Relaxed surfaces of SeO2 (P42/mbc)

Miller indices refer to the conventional cell with roughly a = 8.2 Å, c = 5.0 Å. A slab's termination, or an adsorbate's site, needn't be the most stable one. Unless it was free, the lattice is the bulk crystal's, which may come from another functional.

A (100) slab with H added as an adsorbate (1 H, 16 O and 8 Se atoms, net moment 1 μB), relaxed in r2SCAN+rVV10 with the first 16 atoms held:
25
Lattice="5.0646 0 0 0 8.2828 0 0 0 23.154" pbc="T T F"
O 0 6.771 5.592
Se 0 6.492 7.153
O 1.256 5.136 7.297
O 3.809 5.136 7.297
O 2.532 7.823 7.453
Se 2.532 1.124 7.8
Se 2.532 5.197 8.521
O 2.532 3.596 8.918
O 1.23 1.122 9.024
O 3.835 1.122 9.024
Se 0 2.466 9.157
O 0 5.603 9.899
O 0 2.68 10.755
Se 0 5.816 11.497
O 1.23 7.161 11.63
O 3.835 7.161 11.63
O 2.684 4.643 11.737
Se 2.561 3.039 12.138
Se 2.539 7.126 12.854
O 2.585 0.4 13.295
O 1.216 3.27 13.324
Se 0.433 1.929 14.321
O 4.204 2.717 14.886
H 2.47 2.134 15.343
O 1.541 2.087 15.672

A (100) slab with H added as an adsorbate (1 H, 16 O and 8 Se atoms, net moment 1 μB), relaxed in r2SCAN+rVV10 with the first 16 atoms held:
25
Lattice="5.0646 0 0 0 8.2828 0 0 0 23.154" pbc="T T F"
O 0 6.771 5.592
Se 0 6.492 7.153
O 1.256 5.136 7.297
O 3.809 5.136 7.297
O 2.532 7.823 7.453
Se 2.532 1.124 7.8
Se 2.532 5.197 8.521
O 2.532 3.596 8.918
O 1.23 1.122 9.024
O 3.835 1.122 9.024
Se 0 2.466 9.157
O 0 5.603 9.899
O 0 2.68 10.755
Se 0 5.816 11.497
O 1.23 7.161 11.63
O 3.835 7.161 11.63
O 2.511 4.522 11.801
Se 2.591 2.916 12.059
Se 2.787 6.778 13.057
Se 0.097 1.519 13.219
O 3.911 2.887 13.234
O 1.38 2.771 13.411
O 2.543 0.166 13.579
H 3.205 0.374 14.282
O 4.92 0.986 14.719

A (100) slab with H added as an adsorbate (1 H, 16 O and 8 Se atoms, net moment 1 μB), relaxed in r2SCAN+rVV10 with the first 16 atoms held:
25
Lattice="5.0646 0 0 0 8.2828 0 0 0 23.154" pbc="T T F"
O 0 6.771 5.592
Se 0 6.492 7.153
O 1.256 5.136 7.297
O 3.809 5.136 7.297
O 2.532 7.823 7.453
Se 2.532 1.124 7.8
Se 2.532 5.197 8.521
O 2.532 3.596 8.918
O 1.23 1.122 9.024
O 3.835 1.122 9.024
Se 0 2.466 9.157
O 0 5.603 9.899
O 0 2.68 10.755
Se 0 5.816 11.497
O 1.23 7.161 11.63
O 3.835 7.161 11.63
O 2.596 4.668 11.726
Se 2.551 3.042 12.052
Se 2.536 7.177 12.853
O 2.56 0.476 13.185
O 1.617 3.127 13.583
Se 0.26 1.913 13.955
O 4.35 3.359 14.414
H 3.578 3.043 14.912
O 0.647 1.269 15.365

A (100) slab (16 O and 8 Se atoms), relaxed in r2SCAN+rVV10 with the first 16 atoms held:
24
Lattice="5.0646 0 0 0 8.2828 0 0 0 23.154" pbc="T T F"
O 0 6.771 5.592
Se 0 6.492 7.153
O 1.256 5.136 7.297
O 3.809 5.136 7.297
O 2.532 7.823 7.453
Se 2.532 1.124 7.8
Se 2.532 5.197 8.521
O 2.532 3.596 8.918
O 1.23 1.122 9.024
O 3.835 1.122 9.024
Se 0 2.466 9.157
O 0 5.603 9.899
O 0 2.68 10.755
Se 0 5.816 11.497
O 1.23 7.161 11.63
O 3.835 7.161 11.63
O 2.525 4.687 11.736
Se 2.529 3.086 12.135
Se 2.532 7.155 12.853
O 2.53 0.454 13.209
O 1.255 3.146 13.363
O 3.807 3.155 13.356
Se 5.059 1.796 13.512
O 5.056 1.528 15.075

A (100) slab (16 O and 8 Se atoms), relaxed in HSE06+D4 with the first 16 atoms held:
24
Lattice="5.0646 0 0 0 8.2828 0 0 0 23.154" pbc="T T F"
O 0 6.771 5.592
Se 0 6.492 7.153
O 1.256 5.136 7.297
O 3.809 5.136 7.297
O 2.532 7.823 7.453
Se 2.532 1.124 7.8
Se 2.532 5.197 8.521
O 2.532 3.596 8.918
O 1.23 1.122 9.024
O 3.835 1.122 9.024
Se 0 2.466 9.157
O 0 5.603 9.899
O 0 2.68 10.755
Se 0 5.816 11.497
O 1.23 7.161 11.63
O 3.835 7.161 11.63
O 2.532 4.684 11.766
Se 2.532 3.094 12.166
Se 2.532 7.169 12.829
O 2.532 0.461 13.172
O 1.256 3.15 13.372
O 3.809 3.15 13.372
Se 0 1.821 13.511
O 0 1.526 15.061

A (100) slab with H added as an adsorbate (1 H, 16 O and 8 Se atoms, net moment 1 μB), relaxed in HSE06+D4 with the first 16 atoms held:
25
Lattice="5.0646 0 0 0 8.2828 0 0 0 23.154" pbc="T T F"
O 0 6.771 5.592
Se 0 6.492 7.153
O 1.256 5.136 7.297
O 3.809 5.136 7.297
O 2.532 7.823 7.453
Se 2.532 1.124 7.8
Se 2.532 5.197 8.521
O 2.532 3.596 8.918
O 1.23 1.122 9.024
O 3.835 1.122 9.024
Se 0 2.466 9.157
O 0 5.603 9.899
O 0 2.68 10.755
Se 0 5.816 11.497
O 1.23 7.161 11.63
O 3.835 7.161 11.63
O 2.778 4.639 11.759
Se 2.603 3.044 12.128
Se 2.537 7.143 12.827
O 2.576 0.41 13.259
O 1.271 3.289 13.298
Se 0.538 2.027 14.385
O 4.302 2.824 14.897
H 2.577 2.326 15.389
O 1.645 2.285 15.702
